Relaxed structures: Fm-3m NdSe(100) on Fm-3m Cu(100)

5 cells of NdSe(100) on 13 of Cu(100), with [031] along [015]; the film is strained by −3.4% and −3.4% in the plane and +0.8% along its normal. The learned potential PET-MAD placed the film on the substrate, for up to three pairs of terminations. DFT then relaxed up to 6 Å on each side of the interface, with the rest of the substrate held and the rest of the film rigid, and the same atoms of each slab alone.

The interface (91 Cu, 20 Nd and 20 Se atoms), relaxed in r2SCAN+rVV10:
131
Lattice="-7.5718 -5.0479 0 5.0479 -7.5718 0 0 0 38.4" pbc="T T F"
Cu -2.524 -10.097 7.614
Cu 0 -10.097 7.614
Cu -5.048 -7.573 7.614
Cu -2.524 -7.573 7.614
Cu 0 -7.573 7.614
Cu 2.524 -7.573 7.614
Cu -5.048 -5.049 7.614
Cu -2.524 -5.049 7.614
Cu 0 -5.049 7.614
Cu 2.524 -5.049 7.614
Cu -2.524 -2.525 7.614
Cu 0 -2.525 7.614
Cu 0 -0.001 7.614
Cu -1.263 -11.359 9.332
Cu -3.787 -8.835 9.332
Cu -1.263 -8.835 9.332
Cu 1.261 -8.835 9.332
Cu -6.31 -6.311 9.332
Cu -3.787 -6.311 9.332
Cu -1.263 -6.311 9.332
Cu 1.261 -6.311 9.332
Cu 3.785 -6.311 9.332
Cu -3.787 -3.787 9.332
Cu -1.263 -3.787 9.332
Cu 1.261 -3.787 9.332
Cu -1.263 -1.263 9.332
Cu -2.523 -10.095 11.109
Cu 0.001 -10.095 11.109
Cu -5.047 -7.571 11.109
Cu -2.523 -7.571 11.109
Cu 0.001 -7.571 11.109
Cu 2.525 -7.571 11.109
Cu -7.571 -5.047 11.109
Cu -5.047 -5.047 11.109
Cu -2.523 -5.047 11.109
Cu 0.001 -5.047 11.109
Cu 2.525 -5.047 11.109
Cu -2.523 -2.523 11.109
Cu 0.001 -2.523 11.109
Cu -1.262 -11.358 12.863
Cu -3.786 -8.834 12.863
Cu -1.262 -8.834 12.863
Cu 1.262 -8.834 12.863
Cu -6.31 -6.31 12.863
Cu -3.786 -6.31 12.863
Cu -1.262 -6.31 12.863
Cu 1.262 -6.31 12.863
Cu 3.786 -6.31 12.863
Cu -3.786 -3.786 12.863
Cu -1.262 -3.786 12.863
Cu 1.262 -3.786 12.863
Cu -1.262 -1.262 12.863
Cu -2.525 -10.093 14.638
Cu 0.003 -10.094 14.64
Cu -5.046 -7.572 14.638
Cu -2.524 -7.569 14.647
Cu -0.002 -7.573 14.639
Cu 2.525 -7.571 14.638
Cu 2.524 -5.05 14.645
Cu -5.05 -5.045 14.641
Cu -2.525 -5.048 14.638
Cu 0.002 -5.045 14.639
Cu -2.524 -2.523 14.636
Cu -0.003 -2.525 14.639
Cu 0.001 -0.002 14.64
Cu -1.279 -11.351 16.398
Cu -3.787 -8.834 16.408
Cu -1.259 -8.848 16.401
Cu 1.267 -8.829 16.412
Cu -6.298 -6.314 16.401
Cu -3.795 -6.308 16.408
Cu -1.252 -6.294 16.401
Cu 1.252 -6.327 16.397
Cu 3.793 -6.309 16.407
Cu -3.768 -3.79 16.393
Cu -1.267 -3.788 16.412
Cu 1.263 -3.766 16.398
Cu -1.275 -1.257 16.392
Cu -0.016 -10.136 18.101
Cu -2.512 -7.586 18.055
Cu 5.027 -7.558 18.124
Cu -5.032 -5.046 18.111
Cu 2.506 -5.028 18.062
Cu 0.02 -2.482 18.112
Cu -0.029 -7.59 18.189
Cu 2.497 -7.559 18.192
Cu -2.498 -5.07 18.215
Cu 0.029 -5.038 18.155
Cu -2.517 -2.53 18.163
Cu -2.555 -10.09 18.285
Cu -5.016 -7.559 18.291
Nd 0.84 -9.181 20.628
Nd -0.727 -3.619 20.628
Nd -2.716 -7.149 20.716
Nd 2.828 -5.667 20.695
Nd -6.26 -5.146 20.666
Se -1.961 -9.941 21.343
Se -5.501 -7.918 21.344
Se 3.59 -8.424 21.405
Se 0.056 -6.404 21.37
Se -3.48 -4.384 21.387
Se 0.811 -9.181 24.186
Se -2.721 -7.162 24.178
Se 2.831 -5.644 24.181
Se -6.254 -5.141 24.185
Se -0.701 -3.627 24.186
Nd -1.964 -9.938 24.302
Nd 3.587 -8.422 24.323
Nd -5.498 -7.916 24.302
Nd 0.055 -6.404 24.311
Nd -3.477 -4.384 24.317
Se -1.964 -9.935 27.249
Se 3.589 -8.421 27.249
Se -5.497 -7.916 27.249
Se 0.056 -6.402 27.249
Se -3.478 -4.383 27.249
Nd 0.812 -9.178 27.294
Nd -2.722 -7.159 27.294
Nd 2.831 -5.645 27.294
Nd -6.255 -5.14 27.294
Nd -0.702 -3.626 27.294
Nd -1.965 -9.931 30.181
Nd 3.588 -8.416 30.181
Nd -5.498 -7.912 30.181
Nd 0.054 -6.397 30.181
Nd -3.479 -4.378 30.181
Se 0.812 -9.173 30.58
Se -2.721 -7.154 30.58
Se 2.831 -5.64 30.58
Se -6.255 -5.135 30.58
Se -0.702 -3.621 30.58

The strained slab of Fm-3m NdSe(100) alone (20 Nd and 20 Se atoms), relaxed in r2SCAN+rVV10:
40
Lattice="-7.5718 -5.0479 0 5.0479 -7.5718 0 0 0 23.04" pbc="T T F"
Se -1.964 -9.934 6.702
Se 3.588 -8.419 6.702
Se -5.498 -7.915 6.702
Se 0.055 -6.4 6.702
Se -3.479 -4.381 6.702
Nd 0.812 -9.177 7.225
Nd -2.722 -7.157 7.225
Nd 2.831 -5.643 7.225
Nd -6.255 -5.138 7.225
Nd -0.703 -3.624 7.225
Nd -1.964 -9.935 9.789
Nd 3.588 -8.421 9.789
Nd -5.498 -7.916 9.789
Nd 0.055 -6.402 9.789
Nd -3.479 -4.383 9.789
Se 0.812 -9.178 10.125
Se -2.722 -7.159 10.125
Se 2.831 -5.645 10.125
Se -6.255 -5.14 10.125
Se -0.703 -3.626 10.125
Se -1.963 -9.938 13.017
Se 3.59 -8.424 13.017
Se -5.496 -7.919 13.017
Se 0.057 -6.404 13.017
Se -3.477 -4.385 13.017
Nd 0.813 -9.181 13.061
Nd -2.721 -7.162 13.061
Nd 2.832 -5.647 13.061
Nd -6.254 -5.143 13.061
Nd -0.701 -3.628 13.061
Nd -1.964 -9.933 15.949
Nd 3.588 -8.419 15.949
Nd -5.498 -7.914 15.949
Nd 0.055 -6.4 15.949
Nd -3.478 -4.381 15.949
Se 0.813 -9.176 16.348
Se -2.72 -7.157 16.348
Se 2.832 -5.643 16.348
Se -6.254 -5.138 16.348
Se -0.701 -3.623 16.348
